Relaxed structures from a DFT study of an interstitial N2 molecule in amorphous In-Zn oxide (In:Zn = 1:1)

They can include metastable forms and reference structures, such as a clean host or a free molecule. Learned potentials proposed many of the starting structures, and made any amorphous part.

A periodic cell (In36N2O90Zn36), relaxed in r2SCAN:
164
Lattice="12.7732 0 0 0 12.7732 0 0 0 12.7732" pbc="T T T"
O 10.902 9.568 0.057
O 8.945 5.32 0.193
O 5.089 8.862 0.201
O 1.946 0.343 0.343
O 7.159 0.96 0.443
Zn 9.86 7.01 0.379
Zn 3.456 11.887 0.371
Zn 6.535 11.888 0.44
O 4.183 3.062 0.461
Zn 1.814 9.486 0.453
O 0.899 7.829 0.606
In 0.107 12.033 0.658
Zn 0.001 2.48 1.086
O 11.858 4.15 1.053
O 6.119 5.65 1.096
O 3.117 5.845 1.114
O 8.234 8.062 1.067
In 9.195 9.993 1.101
Zn 9.079 1.121 1.195
Zn 5.636 1.887 1.187
Zn 7.512 4.157 1.4
Zn 12.033 8.702 1.43
O 3.09 10.38 1.553
O 9.289 12.078 1.641
O 4.417 0.429 1.742
O 12.189 0.802 1.818
O 9.128 2.979 1.82
O 1.675 3.272 1.849
O 0.359 10.335 1.803
Zn 4.675 4.627 1.925
O 11.016 7.124 1.943
In 2.615 1.399 2.119
Zn 1.957 7.039 2.107
In 4.919 9.602 2.226
Zn 6.966 6.98 2.262
Zn 11.969 5.444 2.441
O 6.467 11.181 2.375
O 6.081 3.19 2.595
O 5.23 7.716 2.957
O 9.499 9.681 3.242
O 0.854 5.926 3.322
Zn 5.068 12.303 3.323
In 1.92 10.531 3.385
In 8.483 11.582 3.444
O 1.762 0.013 3.552
O 8.105 6.169 3.567
O 2.181 8.351 3.588
In 10.027 3.195 3.7
In 1.981 4.212 3.776
O 3.986 4.914 3.782
In 9.947 7.133 3.797
In 12.415 0.247 3.913
O 4.021 10.728 3.896
O 3.009 2.325 4.047
O 10.835 5.06 4.094
In 5.007 2.895 4.34
O 11.747 2.182 4.358
O 11.67 8.213 4.429
O 10.53 12.188 4.363
N 6.671 9.27 4.462
In 4.11 6.993 4.57
In 11.005 10.136 4.749
O 0.208 10.956 4.694
O 4.991 0.709 4.841
N 7.582 8.751 4.787
O 8.752 2.155 4.947
In 0.744 7.446 4.974
O 8.029 11.948 5.373
In 2.67 0.821 5.522
Zn 7.723 5.938 5.475
Zn 9.576 0.541 5.676
O 1.245 3.872 5.655
O 5.799 6.401 5.782
Zn 4.254 10.573 5.767
O 2.503 6.606 5.879
O 9.504 6.75 5.908
Zn 6.316 12.673 5.97
Zn 7.556 2.942 6.189
Zn 10.859 5.381 6.17
O 4.229 8.665 6.157
In 12.463 2.702 6.282
O 5.497 3.232 6.265
O 0.602 0.839 6.4
O 2.715 11.636 6.428
Zn 0.857 10.952 6.534
O 9.986 9.909 6.644
O 5.926 10.858 6.633
O 12.537 6.306 6.68
O 0.911 8.941 6.725
Zn 7.995 10.449 6.798
Zn 5.851 8.017 6.945
O 7.644 4.686 6.996
O 10.865 3.684 7.114
O 7.042 1.26 7.201
In 1.571 5.22 7.206
Zn 9.475 8.05 7.302
O 3.359 1.542 7.414
In 5.359 5.032 7.366
O 10.184 0.239 7.485
In 2.794 8.48 7.607
O 7.571 8.485 7.64
Zn 10.715 11.155 7.999
In 5.311 1.858 8.217
O 3.368 4.651 8.198
In 12.581 7.858 8.153
O 12.675 11.282 8.2
Zn 0.148 0.519 8.342
Zn 3.05 12.303 8.259
O 0.835 3.503 8.425
Zn 5.772 10.869 8.548
O 7.762 11.362 8.518
In 8.436 0.579 8.551
O 5.136 6.907 8.573
Zn 2.64 2.798 8.7
O 1.739 6.943 8.674
O 10.648 7.619 8.821
O 4.855 12.532 8.829
Zn 10.499 2.98 8.857
Zn 7.79 4.215 8.895
O 2.958 10.031 9.034
O 5.828 3.799 9.068
O 8.693 2.551 9.382
O 1.691 0.046 9.584
O 11.791 1.605 9.568
In 7.038 7.661 9.555
O 8.283 5.83 9.833
In 3.433 6.135 9.754
O 10.348 10.847 9.919
O 5.964 9.6 9.985
In 1.033 10.803 10.031
Zn 10.193 6.087 10.112
O 0.104 8.832 10.141
O 6.138 1.529 10.357
O 3.462 2.086 10.393
In 0.088 3.621 10.358
In 8.193 10.689 10.427
O 10.877 4.244 10.504
O 8.72 0.028 10.61
Zn 4.763 0.253 10.689
O 8.61 8.635 10.703
In 10.809 0.189 10.819
In 10.759 8.951 10.771
In 4.109 9.652 11.012
In 5.122 3.284 11.146
O 1.285 5.253 11.106
Zn 1.92 1.086 11.244
O 3.122 7.687 11.209
In 7.931 1.835 11.382
O 4.059 5.043 11.387
O 6.323 7.001 11.418
In 0.727 7.207 11.397
O 12.475 11.972 11.455
O 11.207 6.994 11.571
Zn 7.478 5.494 11.692
O 2.279 10.54 11.714
O 4.931 11.642 11.947
O 0.926 2.644 11.986
O 7.04 3.616 12.096
O 9.997 1.747 12.224
Zn 7.03 8.625 12.367
O 7.694 10.537 12.459
In 10.267 3.799 12.621
In 2.396 4.179 12.686
In 4.601 6.78 12.659

A periodic cell (In36N2O90Zn36), relaxed in HSE06:
164
Lattice="12.7732 0 0 0 12.7732 0 0 0 12.7732" pbc="T T T"
O 10.852 9.51 0.055
O 8.969 5.324 0.186
O 5.068 8.848 0.224
O 1.956 0.368 0.339
O 7.136 0.965 0.419
O 4.215 3.097 0.408
Zn 9.857 7.033 0.389
Zn 3.459 11.904 0.393
Zn 1.808 9.506 0.47
Zn 6.544 11.878 0.451
O 0.9 7.845 0.592
In 0.143 12.058 0.642
Zn 0.037 2.499 1.071
O 11.84 4.128 1.053
O 6.13 5.657 1.1
O 3.132 5.857 1.088
O 8.218 8.081 1.068
In 9.181 9.998 1.103
Zn 9.038 1.128 1.185
Zn 5.61 1.886 1.176
Zn 7.509 4.15 1.39
Zn 12.03 8.703 1.414
O 3.085 10.398 1.567
O 9.226 12.081 1.645
O 4.382 0.457 1.768
O 12.226 0.809 1.805
O 9.118 2.977 1.838
O 0.345 10.364 1.78
O 1.712 3.269 1.854
Zn 4.688 4.62 1.907
O 11.014 7.121 1.959
Zn 1.945 7.027 2.09
In 2.576 1.381 2.164
In 4.891 9.587 2.241
Zn 6.966 6.989 2.271
Zn 11.961 5.431 2.43
O 6.43 11.163 2.375
O 6.067 3.168 2.594
O 5.219 7.724 2.997
O 9.49 9.705 3.232
O 0.851 5.906 3.294
Zn 5.029 12.282 3.324
In 1.892 10.53 3.382
In 8.465 11.568 3.448
O 2.097 8.383 3.544
O 1.732 0.002 3.57
O 8.111 6.189 3.582
In 10.023 3.173 3.702
In 1.994 4.224 3.79
O 3.996 4.883 3.761
In 9.967 7.086 3.815
In 12.385 0.225 3.878
O 3.991 10.703 3.908
O 2.988 2.312 4.078
O 10.833 5.028 4.094
In 4.991 2.864 4.327
O 11.729 2.143 4.356
O 10.517 12.174 4.35
O 11.648 8.203 4.454
N 6.689 9.273 4.487
In 4.139 6.939 4.584
In 10.981 10.125 4.745
O 0.178 10.954 4.69
O 4.979 0.689 4.842
N 7.591 8.742 4.792
In 0.739 7.447 4.944
O 8.761 2.155 4.953
O 8.012 11.939 5.363
Zn 7.734 5.936 5.488
In 2.667 0.817 5.553
O 1.225 3.87 5.647
Zn 9.565 0.523 5.668
O 2.475 6.534 5.748
O 5.803 6.391 5.795
Zn 4.245 10.545 5.774
O 9.52 6.729 5.923
Zn 6.304 12.66 5.979
Zn 7.543 2.92 6.186
O 5.508 3.226 6.23
Zn 10.885 5.371 6.183
O 4.189 8.634 6.209
In 12.462 2.689 6.251
O 0.623 0.862 6.44
O 2.709 11.635 6.444
Zn 0.839 10.967 6.527
O 9.985 9.916 6.642
O 5.911 10.845 6.646
O 12.562 6.31 6.679
O 0.905 8.944 6.724
Zn 7.986 10.45 6.816
O 7.643 4.667 6.993
Zn 5.834 7.996 6.974
O 10.904 3.671 7.121
O 7.029 1.246 7.214
In 1.593 5.229 7.174
Zn 9.478 8.054 7.299
O 3.376 1.549 7.423
In 5.386 5.004 7.357
O 10.159 0.232 7.485
O 7.57 8.481 7.646
In 2.761 8.579 7.649
Zn 10.721 11.162 8.001
In 12.596 7.844 8.144
In 5.312 1.84 8.231
O 3.389 4.686 8.162
O 12.683 11.29 8.212
Zn 3.049 12.299 8.283
Zn 0.171 0.527 8.368
O 0.864 3.553 8.456
O 7.759 11.364 8.541
In 8.432 0.58 8.552
O 5.207 6.863 8.588
O 1.787 6.969 8.626
Zn 5.779 10.87 8.567
Zn 2.661 2.833 8.687
O 10.674 7.614 8.807
O 4.856 12.531 8.839
Zn 10.522 2.965 8.864
Zn 7.795 4.213 8.895
O 5.83 3.774 9.051
O 2.941 10.085 9.061
O 8.705 2.546 9.373
O 1.692 0.045 9.614
O 11.801 1.601 9.583
In 7.052 7.665 9.565
In 3.474 6.165 9.717
O 8.292 5.829 9.833
O 10.359 10.837 9.922
O 5.93 9.581 9.99
Zn 10.2 6.086 10.111
O 0.116 8.826 10.131
In 1.018 10.818 10.051
O 6.15 1.534 10.356
O 3.487 2.104 10.375
In 0.109 3.67 10.365
In 8.231 10.694 10.428
O 10.898 4.242 10.51
O 8.743 0.037 10.602
Zn 4.797 0.248 10.696
O 8.62 8.646 10.678
In 10.812 0.211 10.823
In 10.764 8.942 10.757
In 4.104 9.661 11.037
In 5.135 3.301 11.128
O 1.277 5.284 11.138
Zn 1.956 1.129 11.239
O 3.153 7.697 11.177
O 4.063 5.057 11.344
In 7.932 1.837 11.37
O 6.342 7.013 11.428
In 0.715 7.219 11.404
O 12.435 11.952 11.471
O 11.217 7.003 11.558
Zn 7.499 5.504 11.694
O 2.269 10.537 11.717
O 0.955 2.683 11.971
O 4.921 11.645 11.965
O 7.054 3.62 12.072
O 9.978 1.761 12.223
Zn 7.013 8.643 12.373
O 7.702 10.541 12.442
In 10.264 3.799 12.617
In 4.61 6.775 12.631
In 2.426 4.194 12.674
